Relaxed structures from a DFT study of these cases:
- Mg in place of one Pd atom in the top plane of the Pd(100) surface
- Mg in place of one Pd atom 1.9 Å below the Pd(100) surface
- Mg in place of one Pd atom 3.9 Å below the Pd(100) surface

They can include metastable forms, forms that only their symmetry keeps from distorting, and reference structures, such as a clean host or a free molecule. Many lattices were held, and may come from another functional. Learned potentials proposed many of the starting structures, and made any amorphous part.

A slab (1 Mg and 47 Pd atoms), relaxed in rev-vdW-DF2 with the first 16 atoms held:
48
Lattice="7.8173 0 0 0 7.8173 0 0 0 23.3" pbc="T T F"
Pd 0 0 5.5
Pd 3.909 0 5.5
Pd 1.954 1.954 5.5
Pd 5.863 1.954 5.5
Pd 0 3.909 5.5
Pd 3.909 3.909 5.5
Pd 1.954 5.863 5.5
Pd 5.863 5.863 5.5
Pd 1.954 0 7.454
Pd 5.863 0 7.454
Pd 0 1.954 7.454
Pd 3.909 1.954 7.454
Pd 1.954 3.909 7.454
Pd 5.863 3.909 7.454
Pd 0 5.863 7.454
Pd 3.909 5.863 7.454
Pd 0.003 0 9.401
Pd 3.906 0.001 9.401
Pd 1.955 1.951 9.4
Pd 5.863 1.956 9.407
Pd 3.911 3.908 9.407
Pd 7.816 3.909 9.408
Pd 1.955 5.866 9.4
Pd 5.863 5.861 9.407
Pd 5.863 0 11.349
Pd 1.955 3.908 11.349
Pd 1.954 0 11.38
Pd 0.012 1.942 11.364
Pd 3.897 1.942 11.364
Pd 5.863 3.909 11.361
Pd 0.012 5.875 11.364
Pd 3.897 5.875 11.364
Pd 5.863 1.943 13.292
Pd 0.011 3.908 13.293
Pd 3.897 3.908 13.293
Pd 5.863 5.873 13.292
Pd 0.013 -0.001 13.354
Pd 3.896 0 13.354
Pd 1.954 1.94 13.355
Pd 1.954 5.876 13.355
Pd 3.937 1.982 15.243
Pd 7.788 1.982 15.244
Pd 5.863 3.908 15.23
Pd 3.937 5.834 15.243
Pd 7.788 5.834 15.243
Pd 1.954 3.908 15.259
Mg 1.954 7.815 15.334
Pd 5.863 7.816 15.259

A slab (1 Mg and 47 Pd atoms), relaxed in rev-vdW-DF2 with the first 16 atoms held:
48
Lattice="7.8173 0 0 0 7.8173 0 0 0 23.3" pbc="T T F"
Pd 0 0 5.5
Pd 3.909 0 5.5
Pd 1.954 1.954 5.5
Pd 5.863 1.954 5.5
Pd 0 3.909 5.5
Pd 3.909 3.909 5.5
Pd 1.954 5.863 5.5
Pd 5.863 5.863 5.5
Pd 1.954 0 7.454
Pd 5.863 0 7.454
Pd 0 1.954 7.454
Pd 3.909 1.954 7.454
Pd 1.954 3.909 7.454
Pd 5.863 3.909 7.454
Pd 0 5.863 7.454
Pd 3.909 5.863 7.454
Pd 0 0 9.402
Pd 3.909 0 9.393
Pd 1.953 1.953 9.409
Pd 5.865 1.953 9.409
Pd 0 3.909 9.393
Pd 3.909 3.909 9.417
Pd 1.953 5.865 9.409
Pd 5.865 5.865 9.409
Pd 1.945 0 11.368
Pd 5.873 0 11.368
Pd 0 1.945 11.368
Pd 3.909 1.945 11.369
Pd 1.946 3.909 11.369
Pd 5.872 3.909 11.369
Pd 0 5.872 11.368
Pd 3.909 5.872 11.369
Mg 0 -0.001 13.348
Pd 3.909 -0.001 13.324
Pd 1.943 1.942 13.316
Pd 5.875 1.943 13.316
Pd 0 3.908 13.324
Pd 3.909 3.909 13.299
Pd 1.943 5.874 13.316
Pd 5.875 5.875 13.316
Pd 3.909 1.955 15.234
Pd 1.956 3.908 15.234
Pd 5.862 3.909 15.234
Pd 3.909 5.861 15.234
Pd 1.946 -0.001 15.258
Pd 5.872 -0.001 15.258
Pd 0 1.945 15.258
Pd 0 5.871 15.258

A slab (1 Mg and 47 Pd atoms), relaxed in rev-vdW-DF2 with the first 16 atoms held:
48
Lattice="7.8173 0 0 0 7.8173 0 0 0 23.3" pbc="T T F"
Pd 0 0 5.5
Pd 3.909 0 5.5
Pd 1.954 1.954 5.5
Pd 5.863 1.954 5.5
Pd 0 3.909 5.5
Pd 3.909 3.909 5.5
Pd 1.954 5.863 5.5
Pd 5.863 5.863 5.5
Pd 1.954 0 7.454
Pd 5.863 0 7.454
Pd 0 1.954 7.454
Pd 3.909 1.954 7.454
Pd 1.954 3.909 7.454
Pd 5.863 3.909 7.454
Pd 0 5.863 7.454
Pd 3.909 5.863 7.454
Pd 0.007 0 9.407
Pd 3.902 0 9.407
Pd 1.954 1.947 9.406
Pd 5.863 1.952 9.412
Pd 0.003 3.909 9.412
Pd 3.906 3.909 9.412
Pd 1.954 5.87 9.407
Pd 5.863 5.866 9.411
Mg 1.954 0 11.366
Pd 5.863 0 11.362
Pd 0.012 1.942 11.363
Pd 3.896 1.942 11.363
Pd 1.955 3.909 11.362
Pd 5.863 3.909 11.366
Pd 0.012 5.875 11.362
Pd 3.896 5.876 11.363
Pd 0.009 0 13.316
Pd 3.9 0 13.316
Pd 1.954 1.945 13.315
Pd 5.863 1.943 13.303
Pd 0.012 3.909 13.304
Pd 3.896 3.909 13.304
Pd 1.954 5.874 13.315
Pd 5.863 5.875 13.303
Pd 3.913 1.958 15.241
Pd 7.813 1.958 15.241
Pd 5.863 3.909 15.219
Pd 3.913 5.86 15.241
Pd 7.812 5.86 15.241
Pd 1.953 0.001 15.255
Pd 5.863 0 15.276
Pd 1.954 3.909 15.275
